Relaxed structures: Al3Lu on amorphous ZrO2

The learned potential PET-MAD made the oxide and the electrode by melting and quenching. DFT then relaxed the atoms toward forces of 0.1 eV/Å.

A periodic stack of oxide and electrode (Al46Lu15O84Zr42), relaxed in r2SCAN:
187
Lattice="10.5 0 0 0 10.5 0 0 0 26.0614" pbc="T T T"
O 2.989 7.68 0.28
Zr 0.924 6.568 0.366
Zr 9.249 9.744 0.562
O 7.897 8.06 0.725
Zr 9.989 2.79 0.797
O 3.14 0.646 0.889
Zr 6.655 1.537 0.864
O 0.407 4.703 1.022
O 5.068 3.137 1.065
O 0.123 0.754 1.242
O 7.889 3.25 1.374
O 0.058 8.21 1.353
O 4.948 8.899 1.46
Zr 6.622 4.841 1.715
O 4.828 6.063 1.717
O 7.606 10.308 1.71
O 2.473 3.011 1.901
O 1.969 6.411 2.278
Zr 6.732 8.474 2.299
Zr 1.77 0.54 2.42
O 2.413 9.161 2.559
O 5.721 1.376 2.739
O 7.501 6.413 2.661
Zr 3.718 7.611 2.653
O 10.33 2.955 2.88
Zr 4.235 2.95 3.083
Zr 1.226 4.521 3.057
Zr 0.781 7.947 3.407
O 5.863 4.201 3.513
O 10.315 6.029 3.488
O 0.368 10.019 3.728
O 5.301 7.875 3.829
O 8.557 1.137 3.933
O 2.852 1.406 3.979
O 3.046 4.392 4.108
O 7.745 8.703 4.109
Zr 8.539 6.522 4.41
Zr 6.617 1.145 4.549
O 2.407 7.568 4.641
Zr 9.494 2.828 4.791
O 8.369 4.558 4.752
O 9.955 7.954 5.022
O 5 2.469 5.12
O 0.769 3.876 5.125
Zr 9.345 9.95 5.088
O 5.08 10.296 5.13
Zr 6.326 4.294 5.623
Zr 6.159 8.565 5.655
Zr 3.618 0.991 5.757
O 7.523 2.543 5.787
O 6.831 6.491 5.76
O 7.454 10.338 5.997
O 9.989 1.243 6.128
Zr 2.554 4.422 6.155
O 4.505 5.033 6.325
O 2.405 10.04 6.533
O 4.451 7.891 6.648
Zr 2.511 7.971 6.63
O 2.675 2.442 7.01
O 1.641 6.029 7.049
Lu 0.825 0.519 7.65
Lu 7.983 1.373 7.573
Lu 5.611 6.436 7.861
Al 9.681 8.627 7.989
Al 8.108 4.661 8.548
Al 7.057 9.086 8.524
Al 5.745 3.217 8.652
Al 0.665 6.311 8.663
Al 2.93 2.457 8.865
Al 10.214 2.655 9.274
Al 5.557 0.582 9.49
Al 3.812 4.863 9.592
Al 3.123 7.374 9.878
Al 9.289 0.098 9.996
Al 0.989 8.833 10.021
Lu 8.403 7.343 10.419
Al 5.515 8.362 10.441
Al 7.55 2.365 10.453
Al 1.641 0.959 10.647
Al 9.752 4.84 10.566
Al 1.709 3.929 10.837
Al 6.343 5.027 10.87
Lu 4.411 2.583 11.535
Al 3.919 5.747 12.133
Lu 0.894 6.571 12.31
Lu 3.414 9.208 12.35
Al 9.93 9.239 12.26
Lu 7.085 10.364 12.26
Lu 10.05 2.526 12.463
Al 8.476 5.395 12.799
Al 6.075 7.351 12.832
Al 6.966 3.077 12.946
Al 2.145 1.221 13.263
Al 2.191 4.044 13.549
Al 4.931 1.102 13.968
Al 9.398 0.293 14.298
Al 1.072 8.791 14.353
Al 4.739 3.791 14.492
Lu 8.557 7.911 14.731
Al 5.532 9.114 14.739
Al 10.355 4.872 14.758
Lu 3.361 6.746 14.819
Al 7.034 5.029 15.003
Al 8.543 2.675 15.091
Al 0.738 2.026 15.344
Al 3.038 10.198 15.602
Al 7.34 0.301 16.176
Al 2.433 4.135 16.384
Al 4.524 1.902 16.47
Al 0.479 6.837 16.534
Al 6.247 6.968 16.554
Al 10.446 10.014 16.6
Al 8.58 5.865 17.155
Al 10.208 3.665 17.292
Lu 6.998 3.165 17.522
Al 3.903 6.284 17.547
Al 2.152 8.551 17.67
Lu 5.047 9.395 17.864
Lu 1.941 1.435 18.034
Lu 8.419 8.756 18.456
Al 9.259 1.442 18.707
O 6.272 4.207 19.223
O 4.115 5.555 19.227
O 4.85 0.303 19.423
O 6.518 8.799 19.443
Zr 6.161 6.528 19.472
O 10.043 8.053 19.631
O 7.701 1.98 19.722
O 0.239 1.369 19.783
O 2.844 2.374 19.761
O 1.435 5.554 20.07
Zr 0.606 9.772 20.143
Zr 10.016 6.154 20.233
Zr 4.51 3.58 20.259
Zr 2.905 6.994 20.257
O 7.923 5.904 20.443
Zr 6.529 0.275 20.586
O 9.838 3.999 20.596
O 8.508 10.012 20.614
Zr 7.775 3.873 20.724
Zr 3.395 0.451 20.902
Zr 1.249 3.251 20.954
O 4.923 7.248 20.981
O 2.416 9.001 21.148
O 5.081 1.897 21.381
O 3.109 4.129 21.567
O 5.912 4.35 21.694
O 1.878 1.424 22.026
O 0.146 9.301 22.149
O 5.03 10.021 22.07
O 10.227 6.627 22.197
O 2.672 6.664 22.274
Zr 8.705 9.737 22.648
O 7.255 0.791 22.733
O 8.218 3.656 22.71
Zr 5.078 8.061 22.836
O 0.915 4.027 22.903
O 7.149 8.373 22.928
Zr 1.514 8.124 23.147
O 9.853 0.946 23.311
Zr 2.75 4.909 23.437
Zr 5.217 1.348 23.541
O 7.75 5.873 23.599
Zr 6.22 4.478 23.696
Zr 9.782 5.283 23.71
O 4.7 5.934 23.698
O 3.419 8.702 23.829
Zr 1.324 0.904 23.959
Zr 8.465 2.153 24.037
O 4.192 3.251 23.981
O 1.324 6.345 24.366
O 3.382 0.889 24.451
O 6.573 2.655 24.69
O 8.848 9.192 24.704
O 1.187 9.564 24.681
Zr 7.641 7.467 24.874
O 9.454 3.638 25.01
O 5.557 8.009 25.016
O 9.554 6.518 25.312
O 1.263 2.32 25.44
O 5.656 0.402 25.545
O 3.031 4.831 25.612
Zr 3.95 9.623 25.726
O 6.404 5.471 25.783
Zr 4.439 6.336 25.813
O 8.595 1.249 25.914
Zr 3.246 2.647 25.947

A periodic stack of oxide and electrode (Al46Lu15O84Zr42), relaxed in r2SCAN:
187
Lattice="10.5 0 0 0 10.5 0 0 0 26.5187" pbc="T T T"
Zr 7.109 5.523 0.035
O 8.156 9.787 0.033
O 8.433 7.233 0.121
Zr 7.039 0.988 0.217
Zr 1.961 3.151 0.397
O 2.74 1.197 0.721
Zr 9.332 3.232 0.768
O 0.477 4.591 1
O 3.21 6.66 1.152
O 0.328 7.173 1.375
Zr 9.243 8.719 1.427
O 0.281 2.068 1.575
O 8.446 4.996 1.599
Zr 2.111 8.482 1.57
O 5.647 1.082 1.752
O 7.8 2.401 1.757
O 5.809 4.906 1.837
O 0.511 9.729 1.801
O 3.242 3.3 2.146
O 3.722 9.681 2.131
Zr 3.897 5.324 2.529
O 8.629 10.343 2.545
Zr 3.775 1.348 2.575
Zr 10.289 5.782 2.954
O 8.731 7.484 3.024
Zr 0.031 0.837 3.154
Zr 7.24 4.291 3.22
O 1.763 5.16 3.336
O 6.224 9.138 3.387
O 2.226 8.076 3.522
O 2.12 0.676 3.633
Zr 7.093 0.642 3.673
O 4.479 6.886 3.732
O 9.223 4.3 3.903
Zr 4.231 8.971 4.014
O 6.484 2.684 4.143
O 4.859 0.705 4.352
O 8.914 1.533 4.355
O 0.767 2.531 4.517
O 4.168 4.348 4.484
O 6.759 5.83 4.512
Zr 7.34 7.845 4.492
O 0.059 6.595 4.817
Zr 2.03 4.188 5.072
O 0.26 9.894 5.121
O 7.771 9.854 5.26
Zr 1.571 7.779 5.426
O 2.943 9.397 5.638
Zr 1.823 0.739 5.748
Zr 5.071 2.542 5.693
Zr 9.594 2.888 5.692
Zr 4.861 5.969 5.67
O 3.012 2.461 5.756
O 5.445 8.002 5.825
O 2.767 6.16 5.877
O 8.471 7.563 6.214
O 0.458 4.458 6.34
Zr 9.282 9.442 6.545
O 5.608 4.323 6.631
O 8.386 4.287 6.648
O 6.822 2.009 6.777
O 0.167 1.53 6.871
Zr 9.626 5.949 6.975
O 0.345 7.953 7.128
Al 6.975 3.671 7.647
Al 5.16 8.416 7.605
Lu 6.325 0.717 8.429
Al 3.262 10.163 8.449
Al 3.838 2.304 8.606
Al 0.749 8.762 8.764
Lu 0.852 1.376 8.929
Al 4.486 6.192 9.197
Al 7.253 8.318 9.196
Al 7.723 5.683 9.355
Al 8.997 10.142 9.463
Al 10.339 4.624 9.631
Al 1.69 6.634 9.891
Al 8.539 2.322 9.964
Al 2.617 4.118 10.069
Al 4.679 8.782 10.348
Lu 5.763 3.615 10.625
Al 4.099 0.997 10.884
Al 2.17 9.502 11.034
Lu 9.497 7.543 11.257
Al 6.41 6.806 11.398
Al 0.749 2.535 11.718
Al 8.445 4.64 11.722
Lu 6.906 10.224 11.778
Al 10.183 0.104 11.924
Al 0.723 5.258 12.236
Lu 3.515 6.713 12.347
Al 8.522 2.142 12.659
Al 2.978 3.706 12.964
Al 5.217 2.099 13.156
Al 5.784 4.937 13.309
Al 1.01 8.59 13.254
Lu 2.583 0.637 13.672
Al 6.53 7.993 13.816
Al 8.812 5.656 14.022
Lu 0.224 3.06 14.575
Lu 8.699 10.375 14.584
Al 5.543 10.456 14.684
Al 3.704 8.338 14.905
Lu 1.179 6.263 14.988
Lu 7.271 3.15 15.108
Al 3.898 4.942 15.451
Al 6.504 5.905 15.714
Al 8.898 7.615 15.807
Al 0.897 9.199 15.876
Al 4.222 2.181 15.989
Al 1.555 1.258 16.612
Al 9.433 4.841 16.596
Al 6.287 8.465 16.566
Al 6.62 1.014 16.953
Al 9.325 1.855 16.954
Al 3.048 7.124 17.148
Lu 3.975 10.069 17.606
Lu 1.959 4.096 17.823
Al 0.189 7.062 17.76
Lu 8.633 9.576 17.954
Al 7.627 6.407 18.066
Lu 5.492 4.094 18.201
Al 1.213 9.541 18.521
O 3.663 4.516 19.309
Al 1.786 1.513 19.524
Al 9.695 1.455 19.636
O 4.517 9.97 19.626
O 1.121 4.923 19.737
O 7.962 8.655 19.798
Zr 2.463 6.566 19.919
O 5.737 3.11 20.091
Zr 10.006 8.304 20.384
O 8.749 2.825 20.454
Zr 6.066 8.99 20.53
O 9.527 0.04 20.763
O 4.119 7.602 20.804
Zr 10.118 4.333 20.869
O 9.457 6.266 20.901
Zr 2.904 9.496 20.957
O 2.739 1.725 21.143
Zr 3.974 3.57 21.177
O 1.387 7.84 21.312
O 6.878 0.12 21.527
Zr 7.027 3.201 21.666
O 3.03 5.412 21.749
O 6.631 7.382 21.884
O 5.589 4.718 22.194
O 4.603 9.604 22.187
O 0.562 3.655 22.548
Zr 8.74 0.075 22.595
O 5.331 2.269 22.583
O 8.485 4.475 22.577
Zr 4.769 6.702 22.628
O 9.458 8.505 22.604
Zr 8.387 6.599 22.704
O 1.698 10.039 22.657
Zr 1.814 1.592 23.141
O 7.895 1.968 23.102
Zr 5.638 0.369 23.25
O 3.071 3.317 23.202
O 10.287 1.186 23.417
Zr 0.952 8.262 23.504
Zr 2.002 5.094 23.587
O 2.687 7.236 23.624
O 0.114 6.193 23.655
O 7.287 9.803 23.95
Zr 9.437 3.043 24.092
O 3.419 0.783 24.214
O 4.188 5.423 24.271
O 5.105 7.94 24.267
Zr 4.895 3.405 24.485
O 7.517 6.596 24.451
O 0.939 2.893 25.07
O 5.667 1.465 25.222
O 6.515 4.082 25.377
O 0.287 8.191 25.368
Zr 6.929 8.385 25.458
O 9.198 4.606 25.559
O 1.915 5.67 25.568
Zr 3.782 6.977 25.63
O 8.645 2.04 25.763
Zr 3.907 0.121 26.049
O 3.655 3.432 25.972
Zr 10.48 6.235 25.972
O 2.927 8.844 26.112
O 5.67 9.742 26.313
O 5.698 6.928 26.5

A periodic stack of oxide and electrode (Al46Lu15O84Zr42), relaxed in r2SCAN:
187
Lattice="10.5 0 0 0 10.5 0 0 0 26.3782" pbc="T T T"
O 5.176 2.674 0.058
O 2.639 2.376 0.21
Zr 7.362 2.481 0.245
O 5.375 5.426 0.325
Zr 7.123 9.594 0.269
O 9.221 3.566 0.365
Zr 3.595 4.318 0.447
O 1.206 8.488 0.508
O 8.317 0.79 0.897
O 0.486 1.048 0.866
O 9.107 8.987 0.994
O 7.49 6.306 1.272
O 5.777 0.526 1.425
O 3.088 0.067 1.457
O 10.227 6.165 1.546
O 3.186 5.871 1.639
O 1.059 3.645 1.826
Zr 5.349 6.8 1.795
O 4.053 8.343 1.819
O 7.119 3.248 2.083
O 6.643 8.57 2.063
Zr 2.173 1.838 2.273
Zr 9.46 4.138 2.334
O 3.696 3.482 2.426
Zr 1.974 8.776 2.379
Zr 9.651 0.254 2.501
Zr 8.774 7.408 2.455
Zr 4.946 9.787 2.969
O 1.268 0.191 3.171
O 9.707 2.23 3.203
Zr 2.076 5.048 3.222
O 10.332 8.755 3.222
Zr 5.483 2.66 3.268
O 8.463 5.503 3.44
O 4.117 1.131 3.558
O 1.897 7.069 3.552
O 5.409 6.522 3.716
O 0.18 4.624 4.131
O 3.279 9.229 4.117
O 1.962 2.534 4.291
O 8.655 10.4 4.292
O 6.737 1.86 4.701
O 8.311 7.655 4.655
O 6.008 9.418 4.744
O 5.1 3.77 4.83
Zr 2.378 0.37 5.128
O 2.799 5.224 5.076
Zr 0.018 2.651 5.19
Zr 9.178 5.696 5.333
Zr 6.26 7.302 5.3
Zr 10.033 9.047 5.399
O 0.316 0.717 5.613
Zr 2.459 7.306 5.587
Zr 7.259 0.173 5.747
O 0.141 7.048 5.718
O 8.828 3.648 5.79
O 7.123 5.597 5.962
O 1.559 9.111 5.963
Zr 3.297 3.479 6.157
Zr 6.696 3.512 6.205
O 3.429 1.48 6.324
O 4.42 7.449 6.305
O 1.186 3.413 6.688
O 8.638 9.476 6.859
O 7.182 1.677 7.227
O 4.95 3.749 7.345
Al 5.062 8.205 7.889
Al 1.3 3.796 8.42
Al 2.116 6.306 8.432
Lu 8.114 8.578 8.796
Al 10.026 5.819 8.947
Al 3.588 10.029 8.943
Al 7.329 2.071 8.956
Al 7.591 4.934 9.004
Lu 4.335 4.218 9.294
Al 1.991 1.838 9.951
Al 9.726 2.852 10.102
Al 10.422 10.383 10.228
Al 3.522 7.404 10.334
Al 5.15 1.345 10.354
Al 0.582 7.812 10.372
Al 6.174 6.515 10.596
Al 5.65 9.242 10.714
Al 7.944 0.473 11.123
Al 8.825 6.071 11.281
Lu 1.357 4.846 11.367
Lu 6.945 3.446 11.619
Lu 2.779 10.089 11.771
Al 3.511 2.622 12.114
Al 4.298 5.31 12.324
Al 7.971 8.454 12.415
Lu 0.333 1.738 12.674
Al 2.183 7.328 12.678
Al 0.124 9.23 12.935
Al 4.75 8.113 13.032
Al 9.52 4.33 13.271
Lu 5.585 0.65 13.352
Lu 6.894 5.92 13.775
Al 8.507 0.226 14.053
Al 2.011 3.77 14.166
Al 4.995 3.437 14.299
Al 0.875 6.096 14.501
Al 2.901 1.287 14.62
Al 7.573 2.782 14.672
Al 6.562 8.928 14.872
Lu 2.491 8.89 15.087
Lu 9.312 8.007 15.312
Al 0.302 0.119 15.442
Lu 3.874 6.009 15.365
Al 10.228 2.655 15.536
Al 8.995 5.028 15.77
Al 6.259 4.494 16.563
Al 6.816 7.059 16.568
Al 2.184 3.094 16.881
Al 4.918 9.362 16.982
Lu 4.988 1.826 17.052
Lu 8.453 0.521 17.385
Al 2.363 0.39 17.485
Al 0.602 8.856 17.549
Lu 0.904 5.839 17.589
Al 3.133 7.726 17.808
Al 10.089 3.11 18.118
Al 3.831 4.66 18.141
Al 8.445 5.524 18.206
Al 8.783 8.07 18.274
Al 7.347 3.16 18.553
O 2.265 0.326 19.342
O 4.88 1.692 19.306
Lu 5.924 7.546 19.303
O 8.967 0.371 19.517
O 0.967 5.755 19.738
Zr 4.24 10.306 19.782
O 3.877 4.5 19.971
O 6.707 3.616 20.179
O 6.141 9.498 20.178
Zr 0.429 0.622 20.314
Zr 10.215 7.277 20.573
Zr 2.795 6.235 20.727
O 4.248 7.768 20.775
Zr 4.875 2.918 20.917
Zr 0.106 3.968 20.854
O 6.368 6.338 20.986
Zr 8.018 9.807 20.956
O 9.301 5.622 21.303
O 1.15 2.257 21.388
O 1.46 7.656 21.592
O 4.295 0.842 21.751
Zr 7.484 4.852 21.764
O 1.523 4.9 21.94
O 9.553 0.444 22.036
O 9.041 8.259 21.977
O 1.708 10.275 21.956
O 6.996 0.739 22.128
O 9.009 3.291 22.151
O 6.218 3.418 22.542
Zr 5.283 7.282 22.518
O 3.639 3.195 22.623
O 3.801 5.945 22.576
Zr 2.35 1.473 22.936
O 6.672 8.802 22.923
Zr 8.502 1.651 23.21
Zr 1.917 8.741 23.334
O 3.993 8.857 23.297
Zr 5.5 10.441 23.382
O 7.005 6.151 23.471
Zr 2.366 4.864 23.746
Zr 8.439 8.009 23.942
O 1.442 2.959 24.117
Zr 5.251 3.068 24.231
O 4.069 1.314 24.316
O 1.919 6.823 24.352
O 0.01 8.442 24.477
O 1.642 0.003 24.555
O 6.752 1.457 24.572
O 4.037 4.53 24.841
O 9.784 1.593 24.897
O 8.435 9.842 24.872
O 7.085 3.885 25.093
O 9.213 6.348 25.129
O 6.969 7.815 25.526
O 5.389 9.899 25.473
Zr 7.265 5.794 25.721
Zr 10.365 10.174 25.667
O 1.508 4.839 25.852
Zr 0.607 2.853 26.004
Zr 0.545 6.775 25.956
Zr 4.222 0.796 26.361

A periodic stack of oxide and electrode (Al46Lu15O84Zr42), relaxed in r2SCAN:
187
Lattice="10.5 0 0 0 10.5 0 0 0 25.8729" pbc="T T T"
Zr 3.543 9.329 0.026
O 6.104 3.889 0.128
Zr 7.295 8.677 0.147
O 8.109 0.029 0.242
Zr 7.813 5.254 0.164
O 8.68 3.07 0.301
Zr 6.914 1.875 0.403
Zr 4.365 5.689 0.483
O 0 1.34 1.101
O 8.514 7.223 1.147
O 4.004 7.661 1.205
O 0.64 3.858 1.377
O 0.027 9.128 1.36
O 2.75 10.249 1.582
O 5.334 1.464 1.755
O 0.618 6.632 1.82
O 3.513 4.232 1.853
O 6.243 8.985 1.972
O 8.257 4.647 2.141
O 5.749 5.988 2.17
O 7.761 1.713 2.337
Zr 9.458 2.894 2.379
Zr 1.058 0.147 2.527
Zr 1.671 5.116 2.677
Zr 4.12 2.523 2.927
Zr 9.663 7.792 2.889
Zr 4.907 7.61 3.073
Zr 6.756 0.079 3.214
O 8.527 9.508 3.38
O 2.372 1.641 3.452
Zr 7.011 5.133 3.622
O 3.12 6.707 3.635
O 10.28 1.466 3.682
O 0.122 4.061 3.808
O 5.451 3.719 4.027
O 0.538 9.216 3.995
O 8.28 6.703 4.13
O 0.397 6.57 4.304
O 5.192 1.166 4.432
O 2.685 4.084 4.414
O 5.693 9.034 4.514
O 8.023 3.813 4.841
O 5.695 6.359 4.798
O 7.748 0.97 4.936
Zr 1.178 2.61 5.006
Zr 9.477 10.432 5.104
Zr 1.808 7.751 5.313
Zr 6.498 2.504 5.543
Zr 4.098 5.081 5.472
Zr 9.748 5.324 5.468
O 2.835 9.536 5.641
O 0.501 1.008 5.982
Zr 7.016 7.568 6.022
Zr 4.688 10.2 6.014
O 8.379 9.001 6.101
O 3.374 6.796 6.24
O 0.386 3.928 6.416
O 5.448 3.938 6.609
O 8.133 5.921 6.586
O 5.931 1.043 6.995
O 5.466 8.56 7.169
Lu 1.508 10.266 7.308
Al 3.24 2.003 7.887
Al 0.611 7.38 7.935
Al 9.109 9.062 7.854
Al 4.614 4.227 8.242
Lu 1.422 4.446 8.276
Lu 3.678 7.423 8.254
Lu 8.495 6.044 8.657
Al 6.132 0.953 8.789
Al 6.58 8.296 8.814
Al 9.114 1.095 8.986
Al 7.157 3.289 9.516
Al 1.184 1.733 9.627
Al 3.374 10.418 9.557
Al 5.853 5.766 9.978
Al 0.687 9.552 10.132
Al 9.697 3.729 10.324
Al 8.454 9.549 10.529
Al 3.274 5.505 10.6
Lu 4.445 2.519 10.684
Al 5.506 9.521 10.8
Lu 0.43 6.468 10.975
Al 7.894 7.055 11.446
Al 6.987 1.211 11.579
Al 1.729 3.605 11.571
Al 2.257 0.904 11.922
Al 2.511 8.629 11.944
Lu 9.86 1.255 12.263
Lu 7.314 4.139 12.343
Lu 4.982 7.084 12.594
Al 10.175 8.784 12.602
Al 4.12 4.35 13.005
Al 7.281 9.167 13.058
Al 10.264 4.098 13.256
Lu 4.562 0.032 13.437
Al 1.866 5.849 13.489
Al 7.492 1.242 14.245
Lu 8.999 6.63 14.206
Al 1.31 10.24 14.207
Lu 2.263 2.566 14.511
Al 2.921 8.121 14.618
Al 5.538 2.944 14.714
Al 6.333 5.551 14.759
Al 9.175 9.55 15.059
Al 5.627 8.243 15.242
Al 8.368 3.88 15.324
Al 10.182 1.582 15.494
Al 0.587 4.863 15.776
Lu 3.61 5.379 15.901
Al 5.817 0.211 16.242
Al 0.577 7.744 16.18
Al 3.089 10.378 16.38
Al 4.191 2.321 16.908
Al 6.181 4.201 17.102
Al 7.627 8.69 17.143
Lu 7.879 1.765 17.379
Al 5.656 6.818 17.493
Al 10.485 3.117 17.611
Al 2.923 7.868 17.56
Al 9.992 10.004 17.586
Lu 9.033 5.817 17.849
O 0.55 9.781 19.093
O 0.789 2.619 19.198
O 5.358 6.988 19.256
O 2.675 7.535 19.405
O 7.333 1.853 19.509
O 3.22 1.113 19.644
O 0.027 6.232 19.65
O 7.823 5.725 19.651
Zr 7.88 10.424 19.883
O 6.107 9.402 20.024
Zr 7.205 3.798 20.066
Zr 0.785 8.069 20.146
O 5.147 4.192 20.15
O 2.575 4.493 20.21
Zr 1.064 0.92 20.256
Zr 0.479 4.396 20.342
Zr 3.978 6.046 20.38
Zr 7.081 7.356 20.417
Zr 4.24 10.02 20.532
O 8.729 8.673 20.615
Zr 3.739 2.817 20.688
O 9.65 0.937 20.991
O 2.301 9.578 21.151
O 9.064 3.882 21.257
O 5.702 6.389 21.706
O 4.639 1.075 21.784
O 1.896 2.028 21.769
O 6.766 3.024 22.012
O 7.389 0.089 22.071
O 3.039 6.745 22.083
O 0.338 8.517 22.122
O 0.752 4.954 22.295
O 4.746 8.959 22.339
O 8.336 6.876 22.37
Zr 8.548 1.875 22.527
O 3.845 3.595 22.607
Zr 8.853 8.964 22.747
Zr 9.282 5.186 23.019
Zr 2.32 8.572 23.059
Zr 5.626 0.13 23.463
Zr 5.487 7.252 23.517
O 9.455 0.238 23.625
Zr 2.755 1.87 23.633
O 9.653 3.118 23.682
Zr 5.749 3.564 23.711
Zr 2.455 5.383 23.685
O 6.925 8.771 23.834
O 1.158 6.901 23.876
O 3.282 10.346 23.917
O 7.446 4.816 23.986
O 7.066 1.729 24.178
O 4.573 5.325 24.264
O 3.762 7.764 24.435
O 4.657 1.95 24.455
O 1.967 3.591 24.514
O 1.103 1.26 24.734
O 9.35 8.423 24.83
O 9.736 5.481 25.119
O 1.483 9.018 25.114
Zr 0.224 2.993 25.421
O 5.443 9.942 25.449
O 6.321 6.79 25.5
Zr 10.219 10.32 25.462
Zr 0.393 7.22 25.74
O 2.412 5.862 25.824

A periodic stack of oxide and electrode (Al46Lu15O84Zr42), relaxed in r2SCAN:
187
Lattice="10.5 0 0 0 10.5 0 0 0 25.6153" pbc="T T T"
Zr 1.833 2.477 0.205
Zr 1.741 8.209 0.153
Zr 9.46 0.364 0.301
O 0.115 9.21 0.284
Zr 7.224 2.97 0.494
Zr 9.608 5.646 0.504
O 3.105 4.099 0.56
O 3.453 6.611 0.932
O 0.84 6.534 0.972
O 5.655 9.639 1.002
O 3.122 1.134 1.083
O 0.423 3.963 1.065
O 6.078 7.057 1.131
O 5.785 1.757 1.54
O 5.763 4.386 1.543
O 0.46 1.213 1.56
O 8.378 4.413 1.562
O 2.823 9.144 1.581
O 8.332 1.595 1.754
O 8.42 9.547 1.772
Zr 2.058 5.111 1.977
O 8.902 6.868 2.007
Zr 4.412 7.975 2.179
Zr 6.852 0.12 2.476
Zr 7.163 5.903 2.573
Zr 2.091 0.442 2.738
Zr 10.147 2.664 2.877
Zr 5.272 3.184 3.22
O 3.56 4.421 3.251
Zr 9.35 8.392 3.321
O 2.837 6.989 3.448
O 0.645 9.34 3.431
O 3.7 1.782 3.625
O 5.435 6.768 3.577
O 5.455 9.356 3.594
O 0.626 4.333 3.726
O 6.949 4.34 3.919
O 6.195 1.378 4.129
O 1.022 1.546 4.243
O 7.859 7.126 4.219
O 7.993 9.713 4.331
O 3.027 9.855 4.254
O 8.941 2.176 4.402
Zr 2.343 3.165 4.634
O 0.085 7.104 4.627
Zr 4.048 5.854 4.905
Zr 1.82 8.226 4.861
Zr 4.498 0.438 5.034
Zr 6.381 8.155 5.046
O 4.835 3.895 5.241
O 2.3 5.131 5.494
Zr 7.9 0.982 5.593
Zr 0.202 5.283 5.66
O 3.803 7.746 5.84
Zr 6.835 4.489 6.006
O 3.124 1.575 6.146
O 5.854 6.33 6.106
O 6.058 10.034 6.142
O 0.793 3.179 6.317
O 8.771 5.082 6.344
O 1.476 9.492 6.449
Zr 0.929 1.046 6.542
O 6.916 2.54 6.539
O 9.493 0.503 6.728
Lu 4.654 7.345 7.827
Al 3.332 2.011 7.948
Al 6.441 9.81 8.014
Al 1.52 6.294 8.108
Al 9.07 5.445 8.214
Al 1.603 8.992 8.168
Lu 6.273 2.234 8.509
Lu 0.769 3.454 8.535
Al 3.781 4.585 8.641
Al 7.666 7.643 8.83
Lu 9.189 0.329 8.898
Al 6.509 5.145 9.173
Al 4.069 10.193 9.274
Al 1.555 0.817 9.586
Al 10.233 7.622 9.939
Al 8.687 3.199 10.106
Al 2.882 7.784 10.171
Al 2.059 4.995 10.596
Al 6.152 0.439 10.912
Al 5.491 8.312 10.881
Al 8.182 9.067 11.001
Lu 3.701 2.474 11.052
Al 10.084 5.188 11.21
Al 4.559 5.543 11.236
Al 6.342 3.469 11.351
Al 0.304 9.781 11.506
Lu 7.431 6.343 11.793
Lu 0.602 2.417 12.067
Al 8.582 0.988 12.288
Lu 3.136 10.006 12.469
Lu 1.689 7.079 12.581
Al 8.449 3.801 12.957
Al 2.538 4.41 13.16
Al 5.641 1.399 13.31
Al 4.621 7.438 13.306
Al 9.615 7.876 13.362
Lu 7.039 9.17 13.634
Al 3.005 2.006 13.973
Lu 5.426 4.447 14.033
Al 0.208 0.22 14.111
Al 0.1 5.271 14.213
Al 7.986 6.099 14.82
Al 1.679 8.5 15.07
Al 4.641 9.794 15.109
Lu 8.15 1.825 15.175
Al 3.109 6.184 15.161
Al 0.605 2.749 15.565
Al 5.071 1.98 15.886
Al 9.592 8.945 15.92
Al 5.682 7.304 15.952
Al 3.044 3.758 16.184
Lu 2.286 0.458 16.497
Al 9.356 4.412 16.615
Al 7.156 9.684 16.617
Al 6.681 4.387 16.811
Al 3.394 8.229 17.101
Lu 0.954 6.439 17.321
Al 6.903 1.709 17.825
Lu 8.096 7.007 17.847
Al 4.978 10.276 17.786
Al 4.515 3.393 18.344
O 1.816 0.697 18.584
Zr 1.675 2.736 18.655
O 2.629 7.738 18.828
O 1.645 5.066 19.038
O 9.984 7.052 19.043
O 4.442 4.984 19.369
O 7.519 1.386 19.483
O 10.317 2.962 19.452
O 3.568 2.45 19.631
O 6.809 7.066 19.627
Zr 2.653 9.698 19.661
O 4.846 9.915 19.686
O 8.392 4.595 19.851
Zr 6.419 5.05 19.925
Zr 10.317 5.144 20.012
Zr 3.075 6.168 20.272
Zr 5.462 1.419 20.377
Zr 8.626 2.632 20.608
O 0.843 9.712 20.581
O 8.284 9.052 20.696
Zr 10.07 8.215 20.814
Zr 6.206 8.567 20.814
O 6.534 3.14 20.926
O 1.235 6.791 21.115
O 4.364 7.532 21.305
O 6.438 0.039 21.657
O 0.105 4.106 21.736
O 2.709 4.903 21.835
O 3.034 9.774 21.793
O 9.448 6.468 21.855
O 1.461 1.791 22.045
O 6.392 5.449 22.02
O 9.203 1.31 22.125
O 4.678 2.178 22.129
O 8.244 3.657 22.649
Zr 8.186 10.052 22.631
Zr 2.94 3.012 22.661
Zr 1.258 10.436 22.729
O 7.061 8.131 22.814
O 10.081 9.18 22.75
Zr 1 5.671 22.902
Zr 6.119 3.487 22.99
Zr 7.982 5.985 23.186
Zr 3.768 8.345 23.212
Zr 10.045 2.85 23.421
O 4.385 4.275 23.79
O 2.18 7.005 23.917
O 1.414 3.745 23.993
O 9.833 5.172 24.128
O 5.043 9.665 24.13
O 2.364 9.49 24.244
O 3.213 1.788 24.331
O 5.058 7.095 24.345
O 0.439 1.124 24.439
O 6.098 2.045 24.581
O 6.815 4.638 24.698
O 7.935 10.036 24.658
O 8.863 2.39 25.036
O 8.173 6.985 24.969
Zr 6.591 8.357 25.076
Zr 4.676 0.788 25.362
Zr 4.763 5.338 25.464
